Relaxed structures from a DFT study of these cases:
- MoCl5 adsorbed on a full inhibitor layer of ethanol (bound by EtOH + OH* → C2H5O* + H2O; 4.7 per nm²) on amorphous Ta2O5 with 4.7 OH per nm²
- the reaction [C2H5O]* + MoCl5 → Cl* + [C2H5O]MoCl4 at a full inhibitor layer of ethanol (bound by EtOH + OH* → C2H5O* + H2O; 4.7 per nm²) on amorphous Ta2O5 with 4.7 OH per nm²
- the reaction MoCl5 → MoCl4* + Cl* at a full inhibitor layer of ethanol (bound by EtOH + OH* → C2H5O* + H2O; 4.7 per nm²) on amorphous Ta2O5 with 4.7 OH per nm²
- MoCl5 adsorbed on a full inhibitor layer of ethanol (bound by EtOH + OH* → C2H5O* + H2O; 4.7 per nm²), less one molecule per cell, on amorphous Ta2O5 with 4.7 OH per nm²
- the reaction [C2H5O]* + MoCl5 → Cl* + [C2H5O]MoCl4 at a full inhibitor layer of ethanol (bound by EtOH + OH* → C2H5O* + H2O; 4.7 per nm²), less one molecule per cell, on amorphous Ta2O5 with 4.7 OH per nm²
- the reaction O-H* + MoCl5 → O-MoCl4* + HCl at a full inhibitor layer of ethanol (bound by EtOH + OH* → C2H5O* + H2O; 4.7 per nm²), less one molecule per cell, on amorphous Ta2O5 with 4.7 OH per nm²
- the reaction MoCl5 → MoCl4* + Cl* at a full inhibitor layer of ethanol (bound by EtOH + OH* → C2H5O* + H2O; 4.7 per nm²), less one molecule per cell, on amorphous Ta2O5 with 4.7 OH per nm²

They can include metastable forms and reference structures, such as a clean host or a free molecule. Learned potentials proposed many of the starting structures, and made any amorphous part.

A slab (C10Cl5H32MoO66Ta24, net moment 1 μB), relaxed in r2SCAN+rVV10 with the first 49 atoms held:
138
Lattice="11.1278 0 0 -0.443 11.4116 0 0 0 30" pbc="T T F"
H 3.724 9.519 6
H 2.882 7.387 6.176
O 2.842 9.295 6.318
O 2.924 6.495 6.567
H 0.595 9.244 6.573
H 1.854 0.684 7.546
O 0.745 9.534 7.479
H 6.773 5.905 7.679
O 9.882 7.999 7.74
O 7.698 6.181 7.752
O 4.599 10.291 7.785
O 2.536 0.328 8.125
O 4.84 5.154 8.054
Ta 2.679 9.712 8.248
Ta 3.183 6.081 8.387
O 7.596 0.341 8.471
O 9.711 10.951 8.577
H 5.228 4.593 8.747
O 1.61 5.16 8.701
O 10.525 2.332 8.774
O 10.202 5.142 8.752
Ta 9.133 6.652 8.841
O 3.209 7.957 8.753
Ta 5.841 0.005 9.033
O 1.934 2.64 8.963
Ta 10.502 9.309 9.037
O 4.866 1.625 9.154
Ta 9.224 1.087 9.33
Ta 0.371 3.85 9.551
O 7.918 2.576 9.663
O 1.227 9.525 9.707
Ta 3.028 1.444 9.814
O 8.508 8.423 9.819
O 3.427 10.754 9.916
O -0.254 7.551 10.129
O 3.652 5.793 10.381
O 8.093 5.995 10.474
O 5.946 4.169 10.618
O 5.814 10.594 10.649
Ta 7.89 4.029 10.814
O 9.86 3.814 10.904
O 9.649 0.663 11.041
O 5.704 8.032 10.97
O 10.435 9.963 11.014
O 1.763 1.004 11.234
O 3.557 2.826 11.165
O 1.224 3.877 11.188
Ta 7.494 7.897 11.373
O 2.809 8.551 11.393
Ta 4.324 4.619 11.561
Ta 0.796 8.386 11.578
Ta 4.36 9.52 11.572
Ta -0.212 11.391 12.219
O -0.045 2.017 12.549
O 1.281 6.779 12.489
O 7.7 9.404 12.461
O 3.784 11.147 12.537
O 7.999 3.501 12.582
Ta 1.946 2.717 12.695
O 10.213 8.079 12.722
O 0.997 9.975 12.723
O 5.359 5.557 12.877
Ta 10.031 3.583 12.972
O 2.918 4.6 12.96
O 9.939 5.429 12.998
O 7.688 6.831 13.003
O 4.805 8.943 13.362
O 3.587 2.262 13.628
O 9.697 11.107 13.692
O 1.621 0.874 13.792
O 0.76 3.918 13.78
Ta 3.467 0.379 14.087
Ta 1.734 5.779 14.136
Ta 9.638 7.007 14.097
Ta 8.174 10.18 14.169
O 6.66 11.297 14.203
Ta 6.478 5.957 14.331
O 2.995 7.137 14.553
O 9.419 3.187 14.758
O 8.656 8.498 14.948
O 0.13 6.629 14.963
O 2.919 10.037 14.996
Ta 4.1 8.566 15.09
O 6.287 4.288 15.22
O 8.317 5.702 15.152
O 5.626 7.222 15.306
O 4.761 0.803 15.485
H 1.79 2.847 15.742
O 2.207 4.847 15.72
Ta 8.027 3.78 15.874
Ta 6.498 0.339 16.051
H 1.705 8.272 16.13
O 5.437 9.735 16.109
O 8.006 10.819 16.139
O 7.339 2.045 16.159
H 10.915 0.439 16.404
C 2.245 3.609 16.39
H 3.294 3.338 16.546
H 5.938 9.221 16.795
H 9.408 9.665 17.09
O 3.484 8.062 17.177
C 2.024 8.173 17.166
C 8.901 10.623 17.243
C 10.324 0.363 17.32
H 9.161 6.88 17.448
H 9.796 1.308 17.465
H 0.431 3.859 17.521
H 1.619 7.229 17.532
O 8.626 4.209 17.565
H 1.97 10.283 17.596
C 1.491 3.665 17.701
H 10.662 5.956 17.678
Cl 4.765 5.396 17.799
H 0.432 9.422 17.758
O 6.399 0.286 17.924
C 1.507 9.357 17.943
Cl 6.671 8.021 18.143
H 11.004 0.219 18.162
H 1.58 2.706 18.219
C 9.738 6.283 18.155
H 8.301 10.541 18.151
H 1.892 4.446 18.349
C 8.929 5.104 18.642
H 5.606 2.64 18.925
Mo 4.476 7.381 18.911
H 7.761 1.388 18.983
H 9.991 6.917 19.009
H 1.664 9.258 19.015
C 6.809 0.866 19.147
H 7.982 5.423 19.085
H 9.483 4.519 19.38
C 5.753 1.83 19.642
H 4.804 1.312 19.784
Cl 2.475 6.698 19.843
Cl 4.309 9.502 19.754
H 6.977 0.059 19.868
H 6.057 2.266 20.595
Cl 5.538 6.57 20.789

A slab (C10H32O66Ta24), relaxed in r2SCAN+rVV10 with the first 49 atoms held:
132
Lattice="11.1278 0 0 -0.443 11.4116 0 0 0 27.5" pbc="T T F"
H 3.724 9.519 6
H 2.882 7.387 6.176
O 2.842 9.295 6.318
O 2.924 6.495 6.567
H 0.595 9.244 6.573
H 1.854 0.684 7.546
O 0.745 9.534 7.479
H 6.773 5.905 7.679
O 9.882 7.999 7.74
O 7.698 6.181 7.752
O 4.599 10.291 7.785
O 2.536 0.328 8.125
O 4.84 5.154 8.054
Ta 2.679 9.712 8.248
Ta 3.183 6.081 8.387
O 7.596 0.341 8.471
O 9.711 10.951 8.577
H 5.228 4.593 8.747
O 1.61 5.16 8.701
O 10.525 2.332 8.774
O 10.202 5.142 8.752
Ta 9.133 6.652 8.841
O 3.209 7.957 8.753
Ta 5.841 0.005 9.033
O 1.934 2.64 8.963
Ta 10.502 9.309 9.037
O 4.866 1.625 9.154
Ta 9.224 1.087 9.33
Ta 0.371 3.85 9.551
O 7.918 2.576 9.663
O 1.227 9.525 9.707
Ta 3.028 1.444 9.814
O 8.508 8.423 9.819
O 3.427 10.754 9.916
O -0.254 7.551 10.129
O 3.652 5.793 10.381
O 8.093 5.995 10.474
O 5.946 4.169 10.618
O 5.814 10.594 10.649
Ta 7.89 4.029 10.814
O 9.86 3.814 10.904
O 9.649 0.663 11.041
O 5.704 8.032 10.97
O 10.435 9.963 11.014
O 1.763 1.004 11.234
O 3.557 2.826 11.165
O 1.224 3.877 11.188
Ta 7.494 7.897 11.373
O 2.809 8.551 11.393
Ta 4.318 4.612 11.555
Ta 0.815 8.395 11.561
Ta 4.371 9.526 11.605
Ta -0.194 11.391 12.206
O 1.243 6.753 12.437
O 7.714 9.407 12.457
O 3.773 11.219 12.502
O -0.048 2.017 12.558
O 8 3.499 12.581
Ta 1.942 2.726 12.708
O 10.214 8.09 12.733
O 1 9.971 12.721
O 2.907 4.62 12.942
O 5.366 5.522 12.894
Ta 10.036 3.582 12.965
O 9.925 5.429 13.007
O 7.681 6.839 13.021
O 4.831 9.035 13.359
O 3.564 2.316 13.68
O 9.721 11.095 13.683
O 1.638 0.876 13.769
O 0.754 3.924 13.796
Ta 3.489 0.396 14.077
Ta 1.735 5.821 14.095
Ta 9.644 7.012 14.091
Ta 8.208 10.168 14.159
O 6.704 11.324 14.198
Ta 6.472 5.955 14.335
O 2.971 7.238 14.347
O 9.395 3.165 14.751
O 0.132 6.626 14.969
O 8.663 8.499 14.968
O 2.922 10.101 14.986
Ta 4.044 8.553 15.143
O 6.289 4.276 15.244
O 8.314 5.699 15.178
O 5.583 7.187 15.318
O 4.838 0.849 15.458
O 2.373 4.991 15.668
H 3.889 3.644 15.864
Ta 8.031 3.776 15.876
Ta 6.553 0.353 16.012
H 1.687 2.427 15.98
O 5.543 9.743 16.087
H -0.298 10.645 16.148
O 8.105 10.875 16.111
O 7.358 2.058 16.321
C 3.05 4.038 16.448
H 10.747 0.765 16.854
C 2.122 2.909 16.858
O 3.412 8.215 16.903
H 5.689 9.407 16.979
C 10.339 11.096 17.014
C 8.943 10.542 17.218
H 3.458 4.544 17.333
H -0.107 5.513 17.284
H 1.471 8.719 17.283
H 8.966 9.45 17.314
H 2.679 2.16 17.428
H 1.301 3.277 17.476
O 8.61 4.327 17.567
H 8.691 6.378 17.608
H 2.896 10.727 17.699
C 2.426 8.629 17.818
O 6.419 0.096 17.925
H -0.176 10.894 17.896
H 8.481 10.958 18.117
H 5.263 2.511 18.239
C 9.062 5.529 18.191
C 10.571 5.552 18.278
C 2.801 9.95 18.46
H 2.312 7.845 18.575
H -0.233 6.478 18.758
H 7.49 1.584 18.863
H 10.936 4.711 18.869
C 6.58 0.99 19.011
H 3.756 9.87 18.984
C 5.379 1.906 19.141
H 8.605 5.564 19.184
H 2.037 10.254 19.179
H 4.468 1.322 19.283
H 6.709 0.395 19.923
H 5.499 2.578 19.994

A slab (C10Cl5H32MoO66Ta24, net moment 1 μB), relaxed in r2SCAN+rVV10 with the first 49 atoms held:
138
Lattice="11.1278 0 0 -0.443 11.4116 0 0 0 30" pbc="T T F"
H 3.724 9.519 6
H 2.882 7.387 6.176
O 2.842 9.295 6.318
O 2.924 6.495 6.567
H 0.595 9.244 6.573
H 1.854 0.684 7.546
O 0.745 9.534 7.479
H 6.773 5.905 7.679
O 9.882 7.999 7.74
O 7.698 6.181 7.752
O 4.599 10.291 7.785
O 2.536 0.328 8.125
O 4.84 5.154 8.054
Ta 2.679 9.712 8.248
Ta 3.183 6.081 8.387
O 7.596 0.341 8.471
O 9.711 10.951 8.577
H 5.228 4.593 8.747
O 1.61 5.16 8.701
O 10.525 2.332 8.774
O 10.202 5.142 8.752
Ta 9.133 6.652 8.841
O 3.209 7.957 8.753
Ta 5.841 0.005 9.033
O 1.934 2.64 8.963
Ta 10.502 9.309 9.037
O 4.866 1.625 9.154
Ta 9.224 1.087 9.33
Ta 0.371 3.85 9.551
O 7.918 2.576 9.663
O 1.227 9.525 9.707
Ta 3.028 1.444 9.814
O 8.508 8.423 9.819
O 3.427 10.754 9.916
O -0.254 7.551 10.129
O 3.652 5.793 10.381
O 8.093 5.995 10.474
O 5.946 4.169 10.618
O 5.814 10.594 10.649
Ta 7.89 4.029 10.814
O 9.86 3.814 10.904
O 9.649 0.663 11.041
O 5.704 8.032 10.97
O 10.435 9.963 11.014
O 1.763 1.004 11.234
O 3.557 2.826 11.165
O 1.224 3.877 11.188
Ta 7.494 7.897 11.373
O 2.809 8.551 11.393
Ta 4.321 4.618 11.56
Ta 0.793 8.371 11.588
Ta 4.359 9.523 11.572
Ta -0.204 11.384 12.211
O 1.285 6.779 12.499
O 7.709 9.39 12.476
O 3.803 11.188 12.508
O -0.031 2.015 12.557
O 7.995 3.513 12.586
Ta 1.941 2.735 12.688
O 10.221 8.076 12.738
O 1 9.975 12.718
O 5.374 5.548 12.863
Ta 10.028 3.577 12.979
O 2.919 4.606 12.959
O 9.95 5.421 13.009
O 7.702 6.814 12.994
O 4.784 9.023 13.383
O 3.65 2.304 13.614
O 9.725 11.096 13.697
O 1.689 0.897 13.79
O 0.764 3.92 13.768
Ta 3.562 0.481 14.056
Ta 9.642 7 14.114
Ta 1.73 5.78 14.174
Ta 8.196 10.174 14.187
O 6.702 11.297 14.223
Ta 6.514 5.899 14.312
O 3 7.145 14.566
O 9.437 3.163 14.757
O 0.135 6.631 14.98
O 8.662 8.483 14.961
O 2.773 9.997 15.017
Ta 4.189 8.48 15.129
O 6.31 4.229 15.175
O 8.33 5.681 15.155
H 0.72 10.022 15.172
O 5.647 7.173 15.275
O 4.812 0.731 15.487
H 1.859 2.795 15.675
O 2.19 4.8 15.701
C 1.567 9.886 15.85
Ta 8.036 3.74 15.882
Ta 6.563 0.287 16.112
O 5.562 9.685 16.066
O 7.368 2.015 16.183
O 8.067 10.829 16.159
H 1.532 8.877 16.263
C 2.224 3.561 16.375
H 1.95 0.525 16.541
H 3.266 3.342 16.622
H 5.85 9.231 16.925
C 1.62 10.923 16.941
H 10.5 0.971 17.026
O 3.696 8.157 17.027
H 9.679 9.887 17.022
H 0.319 3.8 17.349
C 8.893 10.589 17.316
H 2.556 10.851 17.494
C 1.354 3.567 17.61
O 8.629 4.231 17.553
H 0.809 10.755 17.65
C 9.904 0.49 17.805
O 6.38 0.226 17.946
Cl 4.559 5.413 17.866
H 8.471 6.233 17.993
H 9.106 1.175 18.095
H 1.38 2.578 18.074
H 8.276 10.103 18.076
H 1.712 4.301 18.33
C 8.779 5.312 18.497
Cl 6.251 8.263 18.532
H 10.539 0.322 18.677
H 9.846 5.368 18.726
Mo 3.869 7.521 18.733
Cl 1.642 6.897 18.872
H 5.657 2.409 19.292
C 6.431 0.393 19.355
H 4.427 1.145 19.509
H 6.885 5.01 19.47
H 7.455 0.68 19.616
C 7.944 5.057 19.724
Cl 3.323 9.587 19.705
C 5.439 1.453 19.772
H 5.766 10.838 19.81
H 8.247 4.132 20.216
H 8.08 5.883 20.425
Cl 4.471 6.73 20.819
H 5.482 1.591 20.854

A slab (C10H32O66Ta24), relaxed in r2SCAN+rVV10 with the first 49 atoms held:
132
Lattice="11.1278 0 0 -0.443 11.4116 0 0 0 27.5" pbc="T T F"
H 3.724 9.519 6
H 2.882 7.387 6.176
O 2.842 9.295 6.318
O 2.924 6.495 6.567
H 0.595 9.244 6.573
H 1.854 0.684 7.546
O 0.745 9.534 7.479
H 6.773 5.905 7.679
O 9.882 7.999 7.74
O 7.698 6.181 7.752
O 4.599 10.291 7.785
O 2.536 0.328 8.125
O 4.84 5.154 8.054
Ta 2.679 9.712 8.248
Ta 3.183 6.081 8.387
O 7.596 0.341 8.471
O 9.711 10.951 8.577
H 5.228 4.593 8.747
O 1.61 5.16 8.701
O 10.525 2.332 8.774
O 10.202 5.142 8.752
Ta 9.133 6.652 8.841
O 3.209 7.957 8.753
Ta 5.841 0.005 9.033
O 1.934 2.64 8.963
Ta 10.502 9.309 9.037
O 4.866 1.625 9.154
Ta 9.224 1.087 9.33
Ta 0.371 3.85 9.551
O 7.918 2.576 9.663
O 1.227 9.525 9.707
Ta 3.028 1.444 9.814
O 8.508 8.423 9.819
O 3.427 10.754 9.916
O -0.254 7.551 10.129
O 3.652 5.793 10.381
O 8.093 5.995 10.474
O 5.946 4.169 10.618
O 5.814 10.594 10.649
Ta 7.89 4.029 10.814
O 9.86 3.814 10.904
O 9.649 0.663 11.041
O 5.704 8.032 10.97
O 10.435 9.963 11.014
O 1.763 1.004 11.234
O 3.557 2.826 11.165
O 1.224 3.877 11.188
Ta 7.494 7.897 11.373
O 2.809 8.551 11.393
Ta 4.318 4.609 11.554
Ta 0.816 8.399 11.559
Ta 4.371 9.526 11.605
Ta -0.197 11.393 12.207
O 1.242 6.753 12.431
O 7.722 9.406 12.453
O 3.77 11.218 12.501
O -0.052 2.018 12.556
O 8.001 3.502 12.583
Ta 1.939 2.727 12.71
O 10.22 8.095 12.735
O 1.003 9.977 12.717
O 2.905 4.621 12.937
O 5.367 5.505 12.903
Ta 10.036 3.584 12.967
O 9.93 5.433 12.998
O 7.679 6.839 13.02
O 4.829 9.036 13.361
O 3.557 2.316 13.679
O 9.723 11.093 13.689
O 1.63 0.879 13.774
O 0.755 3.926 13.797
Ta 3.482 0.393 14.076
Ta 1.743 5.828 14.086
Ta 9.651 7.01 14.087
Ta 8.21 10.16 14.161
O 6.688 11.29 14.191
Ta 6.472 5.955 14.339
O 2.971 7.249 14.338
O 9.401 3.17 14.755
O 0.136 6.625 14.97
O 8.664 8.492 14.968
O 2.915 10.102 14.99
Ta 4.044 8.56 15.146
O 8.321 5.694 15.164
O 6.294 4.297 15.288
O 5.589 7.196 15.315
O 4.831 0.854 15.446
O 2.393 5.007 15.657
H 3.833 3.591 15.91
Ta 8.049 3.794 15.889
Ta 6.547 0.359 15.995
H 1.563 2.514 16.087
O 5.524 9.753 16.107
O 8.099 10.876 16.103
H 11.106 0.211 16.247
O 7.352 2.062 16.265
C 3.021 4.058 16.478
C 2.026 3.011 16.942
O 3.401 8.212 16.898
H 5.635 9.448 17.015
H 9.385 9.626 17.1
C 10.547 0.256 17.184
C 8.988 10.643 17.196
H 10.145 1.267 17.289
H 3.464 4.581 17.335
H 1.609 9.102 17.296
H 9.881 6.665 17.389
H 1.228 3.468 17.534
H 1.34 6.617 17.487
H 2.53 2.259 17.554
O 8.661 4.238 17.587
H 8.148 6.907 17.66
C 2.363 8.486 17.805
O 6.427 0.122 17.915
H 0.111 0.071 18.009
C 9.079 6.574 18.123
H 8.404 10.699 18.119
H 5.371 2.589 18.212
C 1.749 7.197 18.316
C 8.97 5.153 18.628
H 2.77 9.076 18.636
H 7.579 1.584 18.799
H 2.503 6.593 18.823
C 6.649 1.029 18.979
H 9.305 7.236 18.962
H 0.947 7.419 19.024
C 5.488 1.995 19.121
H 9.914 4.824 19.072
H 4.559 1.45 19.295
H 8.187 5.062 19.387
H 6.776 0.447 19.899
H 5.654 2.674 19.961

A slab (C10Cl5H32MoO66Ta24, net moment 1 μB), relaxed in r2SCAN+rVV10 with the first 49 atoms held:
138
Lattice="11.1278 0 0 -0.443 11.4116 0 0 0 30" pbc="T T F"
H 3.724 9.519 6
H 2.882 7.387 6.176
O 2.842 9.295 6.318
O 2.924 6.495 6.567
H 0.595 9.244 6.573
H 1.854 0.684 7.546
O 0.745 9.534 7.479
H 6.773 5.905 7.679
O 9.882 7.999 7.74
O 7.698 6.181 7.752
O 4.599 10.291 7.785
O 2.536 0.328 8.125
O 4.84 5.154 8.054
Ta 2.679 9.712 8.248
Ta 3.183 6.081 8.387
O 7.596 0.341 8.471
O 9.711 10.951 8.577
H 5.228 4.593 8.747
O 1.61 5.16 8.701
O 10.525 2.332 8.774
O 10.202 5.142 8.752
Ta 9.133 6.652 8.841
O 3.209 7.957 8.753
Ta 5.841 0.005 9.033
O 1.934 2.64 8.963
Ta 10.502 9.309 9.037
O 4.866 1.625 9.154
Ta 9.224 1.087 9.33
Ta 0.371 3.85 9.551
O 7.918 2.576 9.663
O 1.227 9.525 9.707
Ta 3.028 1.444 9.814
O 8.508 8.423 9.819
O 3.427 10.754 9.916
O -0.254 7.551 10.129
O 3.652 5.793 10.381
O 8.093 5.995 10.474
O 5.946 4.169 10.618
O 5.814 10.594 10.649
Ta 7.89 4.029 10.814
O 9.86 3.814 10.904
O 9.649 0.663 11.041
O 5.704 8.032 10.97
O 10.435 9.963 11.014
O 1.763 1.004 11.234
O 3.557 2.826 11.165
O 1.224 3.877 11.188
Ta 7.494 7.897 11.373
O 2.809 8.551 11.393
Ta 4.357 9.519 11.54
Ta 4.321 4.612 11.56
Ta 0.807 8.403 11.585
Ta -0.267 11.353 12.281
O 7.588 9.389 12.537
O 3.844 11.19 12.494
O -0.053 1.985 12.605
O 8.006 3.493 12.579
O 1.349 6.837 12.569
Ta 1.956 2.695 12.696
O 10.207 8.052 12.727
O 0.969 9.943 12.761
O 2.912 4.648 12.934
O 9.967 5.416 12.938
O 5.383 5.496 12.92
Ta 10.044 3.556 12.972
O 7.716 6.817 13.005
O 4.768 8.899 13.279
O 3.616 2.352 13.642
O 9.554 10.967 13.585
O 1.731 0.876 13.741
O 0.769 3.924 13.791
Ta 3.638 0.451 14.069
Ta 9.691 6.916 14.068
Ta 1.801 5.789 14.173
Ta 6.512 5.96 14.343
Ta 8.042 10.002 14.319
O 9.373 3.196 14.749
O 2.913 7.338 14.742
O 0.137 6.463 14.989
O 8.75 8.474 15.015
O 3.04 10.174 15.023
O 6.253 10.167 15.039
Ta 4.163 8.638 15.066
O 5.18 0.85 15.187
O 8.358 5.718 15.156
O 6.331 4.341 15.341
O 5.7 7.297 15.257
H 10.962 1.572 15.483
H 4.131 3.615 15.481
O 2.539 4.869 15.621
H -0.125 11.289 15.557
O 8.638 0.033 15.783
H 0.502 8.734 15.818
Ta 8.068 3.802 15.963
C 11.019 0.699 16.127
H 2.077 2.298 16.053
C 3.429 3.955 16.24
Ta 6.585 0.373 16.376
O 7.378 2.111 16.422
C 9.694 0.352 16.736
C 2.682 2.781 16.824
C 0.502 8.869 16.902
H 0.571 0.916 16.955
H 3.982 4.494 17.01
O 4.342 8.851 17.06
H 0.589 9.936 17.13
H 3.394 2.052 17.223
H 9.325 1.187 17.335
H 9.519 8.705 17.273
H 10.398 7.176 17.356
O 1.687 8.276 17.407
H 9.336 10.904 17.401
H 5.234 8.981 17.452
H 2.015 3.089 17.631
O 8.737 4.284 17.6
C 10.446 8.237 17.596
H 0.141 5.075 17.695
O 5.514 0.776 17.835
Cl 6.962 10.048 17.956
C 10.86 4.726 18.646
C 9.367 4.933 18.705
H 9.093 5.989 18.659
Cl 3.756 6.288 18.694
H 10.536 8.355 18.676
Mo 2.918 8.456 18.736
Cl 2.199 10.736 18.739
H -0.023 3.669 18.764
H 5.504 3.226 18.89
H 7.133 2.56 19.115
C 5.549 1.091 19.224
C 6.093 2.486 19.438
H 0.22 5.287 19.447
H 4.526 0.996 19.591
H 8.933 4.507 19.612
H 6.161 0.336 19.724
Cl 4.601 9.122 20.151
Cl 1.481 7.922 20.44
H 6.044 2.734 20.5

A slab (C10Cl5H32MoO66Ta24, net moment 1 μB), relaxed in r2SCAN+rVV10 with the first 49 atoms held:
138
Lattice="11.1278 0 0 -0.443 11.4116 0 0 0 30" pbc="T T F"
H 3.724 9.519 6
H 2.882 7.387 6.176
O 2.842 9.295 6.318
O 2.924 6.495 6.567
H 0.595 9.244 6.573
H 1.854 0.684 7.546
O 0.745 9.534 7.479
H 6.773 5.905 7.679
O 9.882 7.999 7.74
O 7.698 6.181 7.752
O 4.599 10.291 7.785
O 2.536 0.328 8.125
O 4.84 5.154 8.054
Ta 2.679 9.712 8.248
Ta 3.183 6.081 8.387
O 7.596 0.341 8.471
O 9.711 10.951 8.577
H 5.228 4.593 8.747
O 1.61 5.16 8.701
O 10.525 2.332 8.774
O 10.202 5.142 8.752
Ta 9.133 6.652 8.841
O 3.209 7.957 8.753
Ta 5.841 0.005 9.033
O 1.934 2.64 8.963
Ta 10.502 9.309 9.037
O 4.866 1.625 9.154
Ta 9.224 1.087 9.33
Ta 0.371 3.85 9.551
O 7.918 2.576 9.663
O 1.227 9.525 9.707
Ta 3.028 1.444 9.814
O 8.508 8.423 9.819
O 3.427 10.754 9.916
O -0.254 7.551 10.129
O 3.652 5.793 10.381
O 8.093 5.995 10.474
O 5.946 4.169 10.618
O 5.814 10.594 10.649
Ta 7.89 4.029 10.814
O 9.86 3.814 10.904
O 9.649 0.663 11.041
O 5.704 8.032 10.97
O 10.435 9.963 11.014
O 1.763 1.004 11.234
O 3.557 2.826 11.165
O 1.224 3.877 11.188
Ta 7.494 7.897 11.373
O 2.809 8.551 11.393
Ta 4.353 9.525 11.543
Ta 4.32 4.61 11.559
Ta 0.786 8.374 11.591
Ta -0.214 11.392 12.21
O -0.035 2.022 12.54
O 1.304 6.784 12.493
O 7.729 9.393 12.462
O 3.815 11.146 12.532
O 7.992 3.523 12.588
Ta 1.925 2.75 12.699
O 1.006 9.991 12.703
O 10.241 8.069 12.753
O 5.388 5.481 12.902
Ta 10.035 3.583 12.98
O 2.91 4.62 12.95
O 9.959 5.427 12.965
O 7.68 6.816 13.004
O 4.832 8.967 13.354
O 3.629 2.299 13.599
O 9.718 11.105 13.703
O 1.659 0.908 13.81
O 0.76 3.915 13.8
Ta 3.527 0.47 14.054
Ta 9.637 6.969 14.11
Ta 1.772 5.828 14.17
Ta 8.191 10.164 14.185
O 6.669 11.24 14.21
Ta 6.516 5.87 14.35
O 2.917 7.264 14.592
O 9.422 3.107 14.734
O 8.658 8.465 14.934
O 0.124 6.576 14.982
O 2.748 9.996 14.989
O 8.347 5.612 15.118
Ta 4.273 8.535 15.077
H 0.687 10.001 15.051
O 6.279 4.248 15.287
O 5.595 7.121 15.323
O 4.744 0.774 15.486
O 2.383 4.896 15.672
C 1.51 9.805 15.74
Ta 8.022 3.628 15.884
H 3.463 3.211 16.038
H 1.458 8.76 16.047
Ta 6.457 0.156 16.106
O 7.32 1.931 16.087
H 1.027 2.584 16.127
O 5.34 9.738 16.062
O 7.986 10.76 16.176
C 2.735 3.854 16.548
H 1.842 0.371 16.59
C 1.507 10.745 16.918
H 10.442 0.895 16.961
C 1.501 3.085 16.974
O 3.521 8.087 17.118
H 9.555 9.806 17.099
C 8.796 10.555 17.345
H 0.779 3.774 17.415
H 3.227 4.293 17.419
H 2.43 10.654 17.492
O 8.621 3.991 17.578
H 0.673 10.516 17.582
H 1.771 2.341 17.728
C 9.849 0.461 17.77
Cl 7.799 7.262 17.889
O 6.27 0.304 17.952
H 9.069 1.174 18.041
H 8.162 10.136 18.128
H 4.956 2.55 18.479
H 10.497 0.314 18.637
H 9.801 5.314 18.582
H 6.833 7.768 18.614
C 9.335 4.342 18.762
Cl 1.522 6.299 18.757
Mo 3.421 7.634 18.763
H 10.124 3.597 18.894
C 6.24 0.973 19.191
H 4.101 1.185 19.227
Cl 4.637 5.722 19.178
H 7.138 1.597 19.263
C 4.988 1.817 19.289
Cl 5.284 8.786 19.646
H 7.606 5.101 19.789
H 6.276 0.221 19.985
C 8.414 4.39 19.956
Cl 2.184 9.129 19.999
H 4.966 2.355 20.239
H 7.989 3.408 20.168
H 8.984 4.711 20.83
